Relaxed surfaces of SiV7O20 (P-1)

Miller indices refer to the conventional cell with roughly a = 8.0 Å, b = 6.4 Å, c = 15.2 Å, alpha = 90.4°, beta = 90.2°, gamma = 90.3°. A slab's termination, or an adsorbate's site, needn't be the most stable one. Unless it was free, the lattice is the bulk crystal's, which may come from another functional.

A (100) slab (80 O, 4 Si and 28 V atoms), relaxed in r2SCAN+U:
112
Lattice="12.8494 0 0 0.1263 15.0503 0 0 0 23.4003" pbc="T T F"
O 4.776 7.029 6.933
O 11.201 7.045 6.941
O 5.057 14.715 7.242
O 11.486 14.704 7.251
O 3.136 8.871 8.039
O 9.559 8.885 8.041
V 4.768 8.065 8.106
V 11.191 8.083 8.112
O 6.396 8.881 8.055
O 12.822 8.895 8.064
V 4.921 0.588 8.51
V 11.356 0.576 8.519
O 3.287 1.415 8.511
O 9.716 1.388 8.539
O 0.145 1.386 8.55
O 6.57 1.386 8.552
O 4.977 4.596 8.78
O 11.399 4.632 8.768
V 1.564 9.203 8.819
V 7.981 9.216 8.811
O 5.047 12.156 8.846
O 11.496 12.143 8.861
V 1.724 1.833 9.249
O 1.604 10.939 9.225
O 8.004 10.956 9.192
V 8.146 1.817 9.262
O 1.709 3.59 9.407
O 8.149 3.573 9.419
O 4.762 7.142 9.595
O 11.183 7.164 9.606
O 5.001 14.598 9.889
O 11.465 14.582 9.901
V 5.02 5.423 10.1
V 11.439 5.444 10.097
O 1.576 8.429 10.19
O 7.994 8.464 10.196
V 4.959 12.797 10.268
V 11.385 12.789 10.28
O 0.339 5.543 10.546
O 6.771 5.531 10.538
O 3.079 12.968 10.505
O 9.513 12.958 10.482
V 1.742 11.966 10.632
V 8.148 11.985 10.599
O 1.747 1.293 10.744
Si 1.649 4.597 10.687
Si 8.079 4.585 10.696
O 3.05 5.516 10.684
O 9.476 5.511 10.691
O 6.81 12.978 10.737
O 8.149 1.279 10.758
O 0.384 12.925 10.798
O 4.91 11.245 11.31
O 11.323 11.223 11.325
O 4.697 4.084 11.409
O 11.105 4.083 11.389
O 1.878 10.954 12.02
O 8.254 10.975 11.978
O 1.644 3.816 12.08
O 8.056 3.808 12.091
O 12.58 2.1 12.618
O 4.812 13.771 12.647
O 6.154 2.089 12.651
O 3.497 9.533 12.718
O 9.924 9.532 12.712
Si 11.323 10.448 12.721
Si 4.891 10.465 12.704
O 11.226 13.751 12.653
V 4.811 3.073 12.793
V 11.23 3.071 12.776
O 3.456 2.091 12.919
O 9.883 2.081 12.901
O 6.195 9.512 12.854
O 12.639 9.513 12.868
V 1.58 2.26 13.125
V 8.006 2.253 13.133
O 4.964 6.605 13.211
O 11.412 6.597 13.196
V 1.538 9.609 13.322
V 7.949 9.628 13.282
O 1.515 0.464 13.503
O 7.953 0.455 13.513
O 1.789 7.89 13.816
O 8.211 7.908 13.786
O 4.824 11.474 13.981
O 11.258 11.459 13.998
V 4.821 13.23 14.142
O 4.957 4.103 14.197
O 11.371 4.099 14.183
V 11.246 13.217 14.151
O 1.47 2.905 14.544
O 7.915 2.895 14.554
V 4.987 5.842 14.589
V 11.412 5.837 14.576
O 1.579 10.427 14.648
O 7.995 10.452 14.604
O 9.682 13.64 14.884
O 3.251 13.653 14.869
O 6.397 13.664 14.851
O 12.823 13.662 14.851
V 1.615 14.471 14.884
V 8.044 14.462 14.891
O 0.148 6.15 15.341
O 6.578 6.169 15.335
O 9.837 6.178 15.344
V 1.778 6.963 15.304
V 8.206 6.987 15.277
O 3.413 6.166 15.371
O 1.484 0.342 16.153
O 7.911 0.334 16.159
O 8.202 8.023 16.449
O 1.763 7.996 16.479

A (100) slab (80 O, 4 Si and 28 V atoms), relaxed in r2SCAN+U with the first 28 atoms held:
112
Lattice="12.8494 0 0 0.1263 15.0503 0 0 0 23.4003" pbc="T T F"
O 4.791 7.059 5.54
O 11.218 7.063 5.538
O 5.047 14.623 5.987
O 11.472 14.625 5.985
V 4.78 8.07 6.736
V 11.206 8.073 6.735
O 3.151 8.881 6.684
O 6.41 8.881 6.717
O 9.575 8.881 6.685
O 12.835 8.886 6.717
V 4.912 0.501 7.251
V 11.338 0.5 7.25
O 0.129 1.311 7.282
O 3.274 1.318 7.258
O 6.553 1.31 7.283
O 9.699 1.316 7.259
O 4.942 4.536 7.441
O 11.368 4.537 7.438
V 1.578 9.182 7.479
V 8.002 9.18 7.479
O 5.035 12.047 7.65
O 11.465 12.045 7.648
V 1.707 1.77 7.974
V 8.132 1.769 7.975
O 1.609 10.902 7.954
O 8.03 10.9 7.951
O 1.709 3.531 8.079
O 8.135 3.53 8.079
O 4.756 7.116 8.207
O 11.183 7.118 8.205
O 5.011 14.514 8.637
O 11.438 14.512 8.636
V 5.003 5.407 8.732
V 11.429 5.408 8.73
O 1.598 8.357 8.818
O 8.023 8.357 8.82
O 0.337 5.521 9.145
O 6.762 5.522 9.143
V 4.955 12.728 9.054
V 11.381 12.727 9.052
Si 1.643 4.58 9.326
Si 8.068 4.58 9.325
O 3.038 5.503 9.306
O 9.463 5.505 9.304
O 3.08 12.894 9.293
O 9.507 12.891 9.287
V 1.73 11.904 9.381
V 8.154 11.903 9.378
O 1.716 1.275 9.484
O 8.14 1.275 9.486
O 0.387 12.888 9.523
O 6.813 12.89 9.518
O 4.709 4.158 10.129
O 11.13 4.159 10.126
O 4.912 11.206 10.147
O 11.336 11.204 10.147
O 1.629 3.84 10.742
O 8.052 3.841 10.742
O 1.832 10.887 10.763
O 8.254 10.888 10.761
O 6.153 2.158 11.372
O 12.577 2.159 11.367
O 4.829 13.775 11.405
O 11.248 13.777 11.408
V 4.81 3.141 11.511
V 11.236 3.144 11.51
O 3.459 2.151 11.599
O 9.884 2.156 11.602
O 3.502 9.542 11.586
O 9.925 9.542 11.584
Si 4.897 10.467 11.563
Si 11.321 10.467 11.563
O 6.201 9.524 11.745
O 12.626 9.526 11.747
V 1.584 2.317 11.835
V 8.009 2.323 11.838
O 4.938 6.691 12.073
O 11.367 6.696 12.073
V 1.535 9.639 12.161
V 7.959 9.637 12.158
O 1.525 0.532 12.252
O 7.953 0.537 12.258
O 1.781 7.93 12.686
O 8.204 7.928 12.684
O 4.832 11.517 12.809
O 11.253 11.516 12.81
O 4.929 4.146 12.936
O 11.36 4.15 12.932
V 4.834 13.278 12.915
V 11.256 13.277 12.917
O 1.501 2.997 13.24
O 7.927 3.006 13.242
V 4.959 5.865 13.412
V 11.387 5.869 13.411
O 1.596 10.511 13.452
O 8.019 10.507 13.45
O 3.266 13.73 13.629
O 6.411 13.737 13.61
O 9.69 13.731 13.634
O 12.836 13.733 13.61
V 1.627 14.544 13.638
V 8.052 14.548 13.642
O 0.128 6.166 14.178
O 3.387 6.166 14.209
O 6.552 6.16 14.174
O 9.813 6.166 14.205
V 1.758 6.977 14.157
V 8.182 6.974 14.154
O 1.493 0.422 14.902
O 7.917 0.423 14.907
O 1.747 7.989 15.352
O 8.169 7.983 15.35
